Relaxed structures from a DFT study of MoI adsorbed on Si-terminated Mo5Si3(110)

They can include metastable forms and reference structures, such as a clean host or a free molecule. Learned potentials proposed many of the starting structures, and made any amorphous part.

A slab (IMo31Si24), relaxed in rev-vdW-DF2 with the first 21 atoms held:
56
Lattice="10.0396 0 0 -0.743 10.012 0 0 0 22.5" pbc="T T F"
Si 9.141 0.834 6
Si 7.344 2.503 6
Si 5.547 4.172 6
Si 3.75 5.84 6
Si 1.953 7.509 6
Si 0.156 9.178 6
Mo 6.842 0.161 7.01
Mo 1.4 1.508 7.01
Mo 3.248 3.498 7.01
Mo 7.846 4.845 7.01
Mo -0.346 6.835 7.01
Mo 4.251 8.183 7.01
Si 4.121 0.834 7.129
Si 0.527 4.172 7.129
Si 6.973 7.509 7.129
Mo 8.93 2.409 8.058
Mo 5.758 2.597 8.058
Mo 5.335 5.746 8.058
Mo 2.164 5.935 8.058
Mo 1.741 9.083 8.058
Mo 8.61 9.272 8.058
Mo 5.016 0.005 9.41
Si 0.771 0.837 9.386
Si 7.457 0.849 9.398
Mo 3.23 1.658 9.448
Mo 1.41 3.345 9.437
Si 3.882 4.152 9.406
Si 7.22 4.16 9.374
Mo -0.359 4.988 9.413
Mo 7.852 6.682 9.424
Si 0.274 7.493 9.37
Si 3.626 7.499 9.375
Mo 6.093 8.323 9.424
Mo 5.339 5.771 10.745
Mo 2.173 5.894 10.732
Mo 1.707 9.061 10.727
Mo 8.588 9.26 10.722
Mo 8.968 2.396 10.761
Mo 5.736 2.627 10.756
Si 4.111 0.711 11.71
Mo 7.867 4.855 11.711
Mo -0.34 6.834 11.731
Mo 4.285 8.185 11.723
Mo 6.832 0.126 11.757
Mo 1.389 1.503 11.824
Si 0.478 4.215 11.79
Si 6.986 7.501 11.845
Mo 3.168 3.497 11.86
Si 9.118 0.782 12.794
Si 7.418 2.537 12.839
Si 3.749 5.869 12.79
Si 1.958 7.499 12.751
Si 0.13 9.139 12.777
Si 5.621 4.272 12.85
Mo 5.125 1.976 13.436
I 2.499 2.431 14.38

A slab (IMo31Si24), relaxed in rev-vdW-DF2 with the first 21 atoms held:
56
Lattice="10.0396 0 0 -0.743 10.012 0 0 0 22.5" pbc="T T F"
Si 9.141 0.834 6
Si 7.344 2.503 6
Si 5.547 4.172 6
Si 3.75 5.84 6
Si 1.953 7.509 6
Si 0.156 9.178 6
Mo 6.842 0.161 7.01
Mo 1.4 1.508 7.01
Mo 3.248 3.498 7.01
Mo 7.846 4.845 7.01
Mo -0.346 6.835 7.01
Mo 4.251 8.183 7.01
Si 4.121 0.834 7.129
Si 0.527 4.172 7.129
Si 6.973 7.509 7.129
Mo 8.93 2.409 8.058
Mo 5.758 2.597 8.058
Mo 5.335 5.746 8.058
Mo 2.164 5.935 8.058
Mo 1.741 9.083 8.058
Mo 8.61 9.272 8.058
Mo 4.993 0.008 9.435
Si 0.777 0.837 9.371
Si 7.471 0.825 9.391
Mo 3.238 1.648 9.433
Mo 1.405 3.351 9.433
Si 3.863 4.159 9.373
Si 7.215 4.163 9.375
Mo -0.361 4.98 9.435
Mo 7.856 6.681 9.435
Si 0.27 7.511 9.391
Si 3.618 7.503 9.375
Mo 6.082 8.328 9.435
Mo 5.748 2.557 10.718
Mo 5.315 5.724 10.721
Mo 2.125 5.921 10.718
Mo 8.612 9.274 10.694
Mo 8.933 2.435 10.751
Mo 1.767 9.089 10.751
Mo 1.415 1.523 11.719
Mo 3.251 3.501 11.738
Mo 7.866 4.836 11.732
Mo 4.241 8.202 11.732
Mo 6.82 0.12 11.765
Mo -0.383 6.809 11.764
Si 6.917 7.447 11.777
Si 4.119 0.837 11.856
Si 0.531 4.168 11.856
Si 9.186 0.883 12.828
Si 7.308 2.486 12.772
Si 5.542 4.161 12.758
Si 3.74 5.834 12.758
Si 1.939 7.472 12.772
Si 0.198 9.225 12.829
Mo 7.995 8.616 13.553
I 7.378 7.969 15.994

A slab (IMo31Si24), relaxed in rev-vdW-DF2 with the first 21 atoms held:
56
Lattice="10.0396 0 0 -0.743 10.012 0 0 0 22.5" pbc="T T F"
Si 9.141 0.834 6
Si 7.344 2.503 6
Si 5.547 4.172 6
Si 3.75 5.84 6
Si 1.953 7.509 6
Si 0.156 9.178 6
Mo 6.842 0.161 7.01
Mo 1.4 1.508 7.01
Mo 3.248 3.498 7.01
Mo 7.846 4.845 7.01
Mo -0.346 6.835 7.01
Mo 4.251 8.183 7.01
Si 4.121 0.834 7.129
Si 0.527 4.172 7.129
Si 6.973 7.509 7.129
Mo 8.93 2.409 8.058
Mo 5.758 2.597 8.058
Mo 5.335 5.746 8.058
Mo 2.164 5.935 8.058
Mo 1.741 9.083 8.058
Mo 8.61 9.272 8.058
Mo 5.01 0.026 9.435
Si 0.786 0.846 9.373
Si 7.473 0.844 9.375
Mo 3.244 1.655 9.433
Mo 1.41 3.358 9.433
Si 3.872 4.169 9.371
Si 7.218 4.181 9.391
Mo -0.345 4.998 9.435
Mo 7.864 6.69 9.436
Si 0.289 7.515 9.376
Si 3.635 7.507 9.391
Mo 6.09 8.337 9.435
Mo 8.941 2.449 10.719
Mo 5.335 5.746 10.695
Mo 1.781 9.098 10.719
Mo 8.629 9.293 10.721
Mo 5.754 2.572 10.751
Mo 2.139 5.929 10.752
Mo 6.822 0.172 11.732
Mo 1.398 1.506 11.738
Mo 3.232 3.482 11.718
Mo -0.333 6.815 11.733
Mo 7.867 4.883 11.766
Si 7.03 7.572 11.777
Mo 4.287 8.208 11.764
Si 4.118 0.838 11.858
Si 0.53 4.169 11.858
Si 9.147 0.844 12.759
Si 7.381 2.52 12.773
Si 5.501 4.123 12.829
Si 3.706 5.792 12.83
Si 1.968 7.548 12.773
Si 0.165 9.184 12.759
Mo 5.95 6.405 13.55
I 6.572 7.066 15.986

A slab (IMo31Si24), relaxed in rev-vdW-DF2 with the first 21 atoms held:
56
Lattice="10.0396 0 0 -0.743 10.012 0 0 0 22.5" pbc="T T F"
Si 9.141 0.834 6
Si 7.344 2.503 6
Si 5.547 4.172 6
Si 3.75 5.84 6
Si 1.953 7.509 6
Si 0.156 9.178 6
Mo 6.842 0.161 7.01
Mo 1.4 1.508 7.01
Mo 3.248 3.498 7.01
Mo 7.846 4.845 7.01
Mo -0.346 6.835 7.01
Mo 4.251 8.183 7.01
Si 4.121 0.834 7.129
Si 0.527 4.172 7.129
Si 6.973 7.509 7.129
Mo 8.93 2.409 8.058
Mo 5.758 2.597 8.058
Mo 5.335 5.746 8.058
Mo 2.164 5.935 8.058
Mo 1.741 9.083 8.058
Mo 8.61 9.272 8.058
Mo 5.004 0.007 9.435
Si 0.767 0.828 9.375
Si 7.458 0.837 9.391
Mo 3.231 1.653 9.435
Mo 1.399 3.345 9.435
Si 3.877 4.162 9.391
Si 7.222 4.174 9.37
Mo -0.356 4.985 9.432
Mo 7.849 6.688 9.432
Si 0.268 7.496 9.373
Si 3.62 7.501 9.375
Mo 6.084 8.318 9.435
Mo 5.761 2.6 10.694
Mo 2.153 5.894 10.718
Mo 1.72 9.061 10.721
Mo 8.57 9.259 10.718
Mo 8.955 2.414 10.751
Mo 5.338 5.773 10.751
Mo 1.389 1.526 11.732
Mo 7.861 4.862 11.719
Mo -0.344 6.838 11.739
Mo 4.271 8.173 11.732
Mo 6.804 0.136 11.766
Si 4.064 0.772 11.776
Mo 3.226 3.458 11.766
Si 0.524 4.174 11.856
Si 6.975 7.507 11.856
Si 9.127 0.798 12.772
Si 7.388 2.552 12.828
Si 5.593 4.22 12.828
Si 3.714 5.824 12.772
Si 1.947 7.498 12.759
Si 0.144 9.171 12.759
Mo 5.146 1.94 13.551
I 4.54 1.288 15.993
